Relaxed structures from a DFT study of Si2H6 adsorbed on bare anatase TiO2(101)

They can include metastable forms and reference structures, such as a clean host or a free molecule. Learned potentials proposed many of the starting structures, and made any amorphous part.

A slab (H6O96Si2Ti48), relaxed in r2SCAN+rVV10 with the first 36 atoms held:
152
Lattice="11.3252 0 0 0 10.2475 0 0 0 34" pbc="T T F"
O 3.773 1.525 5
O 7.548 1.525 5
O 11.323 1.525 5
O 1.885 6.649 5
O 5.661 6.649 5
O 9.436 6.649 5
O 1.886 3.627 5.66
O 5.661 3.627 5.66
O 9.436 3.627 5.66
O 3.773 8.751 5.66
O 7.548 8.751 5.66
O 11.323 8.751 5.66
Ti 3.774 3.12 5.878
Ti 7.549 3.12 5.878
Ti 11.324 3.12 5.878
Ti 1.886 8.243 5.878
Ti 5.661 8.243 5.878
Ti 9.436 8.243 5.878
Ti 3.773 0.345 6.408
Ti 7.548 0.345 6.408
Ti 11.323 0.345 6.408
O 3.773 5.083 6.402
O 7.548 5.083 6.402
O 11.323 5.083 6.402
Ti 1.885 5.469 6.408
Ti 5.66 5.469 6.408
Ti 9.435 5.469 6.408
O 1.886 10.207 6.402
O 5.661 10.207 6.402
O 9.436 10.207 6.402
O 3.773 2.171 7.378
O 7.549 2.171 7.378
O 11.324 2.171 7.378
O 1.886 7.295 7.378
O 5.661 7.295 7.378
O 9.436 7.295 7.378
O 3.773 10.165 8.45
O 7.549 10.165 8.45
O 1.886 5.038 8.453
O 5.66 5.038 8.453
O 9.436 5.039 8.452
O 11.323 10.165 8.45
Ti 3.773 1.671 9.32
Ti 7.548 1.67 9.321
Ti 11.324 1.67 9.321
Ti 1.885 6.789 9.322
Ti 5.661 6.789 9.322
Ti 9.436 6.792 9.322
O 1.886 2.07 9.371
O 5.661 2.07 9.371
O 9.436 2.07 9.371
O 3.773 7.191 9.371
O 7.548 7.192 9.37
O 11.324 7.191 9.37
O 3.773 3.564 9.948
O 7.548 3.564 9.947
O 11.324 3.564 9.947
O 1.886 8.688 9.938
O 5.661 8.688 9.939
O 9.436 8.688 9.94
Ti 5.661 3.95 9.997
Ti 1.886 3.95 9.998
Ti 9.436 3.951 9.993
Ti -0.001 9.073 9.988
Ti 3.773 9.072 9.986
Ti 7.548 9.074 9.988
O 0 0.609 10.843
O 3.773 0.61 10.844
O 7.547 0.608 10.843
O 1.885 5.73 10.846
O 5.662 5.73 10.846
O 9.436 5.732 10.845
O 1.887 3.523 11.97
O 5.659 3.523 11.969
O 9.436 3.528 11.963
O -0.001 8.651 11.956
O 3.773 8.651 11.951
O 7.548 8.651 11.956
Ti 3.773 0.192 12.804
Ti 7.548 0.188 12.809
Ti 11.323 0.189 12.809
Ti 1.885 5.303 12.818
Ti 5.662 5.304 12.816
Ti 9.436 5.309 12.816
O 1.886 0.575 12.864
O 5.66 0.575 12.862
O 9.436 0.576 12.858
O 3.773 5.693 12.858
O 7.548 5.693 12.862
O 11.324 5.694 12.861
O 7.548 2.067 13.439
O 11.323 2.066 13.441
O 1.885 7.19 13.431
O 5.661 7.19 13.431
O 9.436 7.19 13.432
O 3.773 2.062 13.455
Ti 1.885 2.466 13.505
Ti 5.662 2.465 13.502
Ti 9.436 2.468 13.487
Ti -0.001 7.591 13.478
Ti 3.773 7.586 13.469
Ti 7.548 7.591 13.479
O 3.775 9.341 14.338
O 7.551 9.345 14.345
O 11.318 9.343 14.345
O 1.887 4.225 14.361
O 5.659 4.224 14.358
O 9.438 4.224 14.356
O 5.678 1.974 15.448
O 9.433 1.976 15.431
O 3.772 7.094 15.42
O 7.548 7.095 15.428
O 11.324 7.094 15.428
O 1.868 1.978 15.452
Ti 1.889 3.798 16.408
Ti 5.66 3.8 16.401
Ti 9.437 3.804 16.399
O 0.001 4.194 16.404
O 3.773 4.198 16.398
O 7.548 4.195 16.399
Ti 3.773 8.94 16.354
Ti 7.548 8.926 16.386
Ti 11.323 8.928 16.382
O 1.883 9.322 16.364
O 5.663 9.323 16.367
O 9.434 9.313 16.378
Ti 9.434 1.024 16.928
Ti 0.002 6.153 16.931
Ti 3.774 6.161 16.927
Ti 7.547 6.152 16.93
Ti 1.878 1.02 16.962
Ti 5.668 1.02 16.96
O 3.771 0.532 17.108
O 11.313 0.519 17.147
O 7.555 0.517 17.157
O 9.437 5.649 17.157
O 1.889 5.652 17.162
O 5.659 5.652 17.157
O 1.896 2.631 17.824
O 5.657 2.636 17.816
O 9.435 2.624 17.806
O 0.006 7.758 17.801
O 3.775 7.776 17.788
O 7.541 7.755 17.802
H 5.541 10.114 19.049
H 1.814 10.177 19.03
Si 2.555 9.689 20.231
Si 4.755 0.232 20.269
H 2.439 8.217 20.28
H 4.757 1.708 20.397
H 1.852 0.036 21.397
H 5.48 9.881 21.418

A slab (H6O96Si2Ti48), relaxed in r2SCAN+rVV10 with the first 36 atoms held:
152
Lattice="11.3252 0 0 0 10.2475 0 0 0 34" pbc="T T F"
O 3.773 1.525 5
O 7.548 1.525 5
O 11.323 1.525 5
O 1.885 6.649 5
O 5.661 6.649 5
O 9.436 6.649 5
O 1.886 3.627 5.66
O 5.661 3.627 5.66
O 9.436 3.627 5.66
O 3.773 8.751 5.66
O 7.548 8.751 5.66
O 11.323 8.751 5.66
Ti 3.774 3.12 5.878
Ti 7.549 3.12 5.878
Ti 11.324 3.12 5.878
Ti 1.886 8.243 5.878
Ti 5.661 8.243 5.878
Ti 9.436 8.243 5.878
Ti 3.773 0.345 6.408
Ti 7.548 0.345 6.408
Ti 11.323 0.345 6.408
O 3.773 5.083 6.402
O 7.548 5.083 6.402
O 11.323 5.083 6.402
Ti 1.885 5.469 6.408
Ti 5.66 5.469 6.408
Ti 9.435 5.469 6.408
O 1.886 10.207 6.402
O 5.661 10.207 6.402
O 9.436 10.207 6.402
O 3.773 2.171 7.378
O 7.549 2.171 7.378
O 11.324 2.171 7.378
O 1.886 7.295 7.378
O 5.661 7.295 7.378
O 9.436 7.295 7.378
O 11.323 10.165 8.45
O 1.885 5.038 8.453
O 5.661 5.039 8.452
O 9.436 5.038 8.453
O 3.774 10.165 8.45
O 7.548 10.165 8.45
Ti 3.773 1.67 9.321
Ti 7.548 1.67 9.321
Ti 11.324 1.671 9.32
Ti 1.886 6.789 9.322
Ti 5.661 6.792 9.322
Ti 9.435 6.789 9.322
O 1.886 2.07 9.371
O 5.661 2.07 9.371
O 9.436 2.07 9.371
O 3.773 7.191 9.37
O 7.548 7.191 9.37
O 11.323 7.191 9.371
O 3.773 3.564 9.947
O 7.548 3.564 9.947
O 11.324 3.564 9.948
O 1.886 8.688 9.938
O 5.661 8.688 9.94
O 9.436 8.688 9.939
Ti 9.436 3.95 9.997
Ti 1.886 3.95 9.998
Ti 5.661 3.951 9.993
Ti 3.773 9.073 9.988
Ti 7.549 9.073 9.988
Ti 11.323 9.072 9.986
O -0.001 0.609 10.844
O 3.772 0.608 10.843
O 7.549 0.608 10.843
O 1.887 5.73 10.846
O 5.661 5.732 10.845
O 9.435 5.73 10.846
O 1.885 3.523 11.97
O 5.661 3.527 11.963
O 9.438 3.523 11.969
O 3.772 8.651 11.955
O 7.549 8.651 11.956
O 11.324 8.651 11.951
Ti 3.773 0.188 12.809
Ti 7.548 0.188 12.809
Ti 11.324 0.192 12.803
Ti 1.887 5.303 12.818
Ti 5.661 5.309 12.816
Ti 9.434 5.304 12.816
O 1.885 0.575 12.864
O 5.661 0.576 12.858
O 9.436 0.575 12.862
O 3.773 5.693 12.861
O 7.548 5.693 12.862
O 11.323 5.692 12.858
O 3.774 2.066 13.441
O 7.548 2.066 13.439
O 1.886 7.19 13.431
O 5.661 7.19 13.432
O 9.435 7.19 13.43
O 11.324 2.062 13.455
Ti 1.887 2.466 13.505
Ti 5.661 2.468 13.487
Ti 9.435 2.465 13.502
Ti 3.772 7.59 13.478
Ti 7.549 7.591 13.479
Ti 11.323 7.586 13.469
O 3.778 9.343 14.344
O 7.545 9.344 14.345
O 11.322 9.34 14.338
O 1.884 4.225 14.361
O 5.659 4.224 14.356
O 9.437 4.224 14.359
O 5.664 1.976 15.432
O 9.419 1.975 15.448
O 3.773 7.093 15.428
O 7.548 7.095 15.428
O 11.324 7.093 15.419
O 1.903 1.978 15.452
Ti 1.882 3.798 16.408
Ti 5.66 3.804 16.4
Ti 9.437 3.8 16.401
O 3.771 4.194 16.404
O 7.548 4.195 16.4
O 11.323 4.198 16.398
Ti 3.774 8.928 16.382
Ti 7.549 8.926 16.385
Ti 11.323 8.94 16.353
O 1.888 9.322 16.363
O 5.662 9.313 16.378
O 9.433 9.323 16.366
Ti 5.662 1.024 16.928
Ti 3.77 6.153 16.931
Ti 7.55 6.152 16.93
Ti 11.323 6.162 16.927
Ti 1.893 1.02 16.962
Ti 9.428 1.02 16.96
O 0 0.532 17.108
O 3.783 0.519 17.148
O 7.541 0.516 17.157
O 5.66 5.649 17.157
O 1.882 5.652 17.162
O 9.438 5.652 17.158
O 1.875 2.631 17.824
O 5.661 2.624 17.806
O 9.44 2.635 17.816
O 3.765 7.758 17.801
O 7.555 7.755 17.801
O 11.321 7.776 17.788
H 9.552 10.103 19.045
H 1.952 10.178 19.031
Si 1.213 9.686 20.232
Si 10.331 0.213 20.271
H 1.338 8.215 20.282
H 10.317 1.687 20.416
H 1.912 0.038 21.398
H 9.607 9.844 21.411

A slab (H6O96Si2Ti48), relaxed in r2SCAN+rVV10 with the first 36 atoms held:
152
Lattice="11.3252 0 0 0 10.2475 0 0 0 34" pbc="T T F"
O 3.773 1.525 5
O 7.548 1.525 5
O 11.323 1.525 5
O 1.885 6.649 5
O 5.661 6.649 5
O 9.436 6.649 5
O 1.886 3.627 5.66
O 5.661 3.627 5.66
O 9.436 3.627 5.66
O 3.773 8.751 5.66
O 7.548 8.751 5.66
O 11.323 8.751 5.66
Ti 3.774 3.12 5.878
Ti 7.549 3.12 5.878
Ti 11.324 3.12 5.878
Ti 1.886 8.243 5.878
Ti 5.661 8.243 5.878
Ti 9.436 8.243 5.878
Ti 3.773 0.345 6.408
Ti 7.548 0.345 6.408
Ti 11.323 0.345 6.408
O 3.773 5.083 6.402
O 7.548 5.083 6.402
O 11.323 5.083 6.402
Ti 1.885 5.469 6.408
Ti 5.66 5.469 6.408
Ti 9.435 5.469 6.408
O 1.886 10.207 6.402
O 5.661 10.207 6.402
O 9.436 10.207 6.402
O 3.773 2.171 7.378
O 7.549 2.171 7.378
O 11.324 2.171 7.378
O 1.886 7.295 7.378
O 5.661 7.295 7.378
O 9.436 7.295 7.378
O 1.886 5.037 8.458
O 5.659 5.037 8.45
O 9.437 5.037 8.45
O 0 10.162 8.454
O 3.772 10.161 8.456
O 7.548 10.162 8.454
Ti 0.004 1.658 9.318
Ti 3.768 1.655 9.317
Ti 7.548 1.66 9.315
Ti 1.886 6.785 9.317
Ti 5.658 6.797 9.302
Ti 9.439 6.797 9.302
O 1.886 2.058 9.389
O 5.66 2.057 9.383
O 9.437 2.057 9.382
O 3.773 7.18 9.389
O 7.548 7.18 9.388
O 11.324 7.18 9.389
O -0.001 3.562 9.941
O 3.773 3.562 9.94
O 7.548 3.564 9.929
O 1.886 8.688 9.938
O 5.66 8.687 9.934
O 9.436 8.687 9.933
Ti 1.887 3.943 10
Ti 5.659 3.929 9.978
Ti 9.437 3.929 9.977
Ti 0.001 9.066 9.995
Ti 3.771 9.064 10.001
Ti 7.548 9.063 9.993
O 5.658 5.725 10.848
O 9.438 5.724 10.848
O 3.772 0.6 10.857
O 7.549 0.606 10.857
O 11.324 0.601 10.855
O 1.887 5.726 10.861
O 1.887 3.516 11.978
O 5.672 3.508 11.966
O 9.423 3.509 11.968
O 0.001 8.64 11.968
O 3.773 8.635 11.975
O 7.547 8.64 11.958
Ti 5.655 5.336 12.736
Ti 9.441 5.336 12.736
Ti 0.018 0.164 12.799
Ti 3.754 0.158 12.801
Ti 7.548 0.169 12.793
Ti 1.886 5.305 12.795
O 1.886 0.55 12.889
O 5.658 0.554 12.889
O 9.438 0.555 12.889
O -0.001 5.669 12.895
O 3.773 5.667 12.902
O 7.549 5.666 12.889
O 0.002 2.059 13.427
O 3.769 2.059 13.429
O 1.886 7.179 13.442
O 5.658 7.181 13.431
O 9.439 7.184 13.42
O 7.548 2.049 13.475
Ti 5.649 2.418 13.453
Ti 9.446 2.419 13.455
Ti 1.886 2.461 13.502
Ti 0.005 7.574 13.493
Ti 3.768 7.571 13.511
Ti 7.549 7.565 13.477
O 1.881 4.198 14.398
O 5.644 4.218 14.368
O 9.459 4.22 14.373
O 0.021 9.324 14.376
O 3.75 9.323 14.38
O 7.548 9.321 14.358
O 0.001 7.071 15.449
O 7.558 7.066 15.424
O 1.883 1.937 15.46
O 5.595 1.964 15.463
O 9.502 1.963 15.467
O 3.765 7.068 15.47
Ti 5.66 3.879 16.192
Ti 9.434 3.873 16.197
Ti 7.547 8.885 16.337
Ti 1.886 3.786 16.367
O 7.55 4.171 16.366
Ti 0.029 8.879 16.372
Ti 3.743 8.872 16.376
O 5.649 9.315 16.373
O 9.447 9.316 16.374
O 3.799 4.092 16.518
O 11.296 4.088 16.536
O 1.885 9.296 16.478
Ti 5.641 0.923 16.889
Ti 9.453 0.922 16.893
Ti 7.551 6.142 16.942
Ti 1.888 1.035 16.983
Ti 0 6.119 16.955
Ti 3.77 6.117 16.997
O 7.547 0.44 17.132
O 1.88 5.619 17.107
O 5.675 5.626 17.093
O 9.429 5.619 17.111
O 3.805 0.533 17.193
O 11.292 0.531 17.193
O 1.897 2.598 17.849
O 3.784 7.73 17.83
O 7.546 7.745 17.792
O 11.313 7.715 17.815
O 6.107 2.556 17.897
O 8.982 2.552 17.902
Si 7.543 2.829 18.695
H 7.542 4.255 19.117
H 3.952 5.196 19.103
H 7.54 1.932 19.871
H 1.801 4.633 20.069
H 3.69 3.079 20.209
Si 3.263 4.492 20.224
H 3.717 5.158 21.466
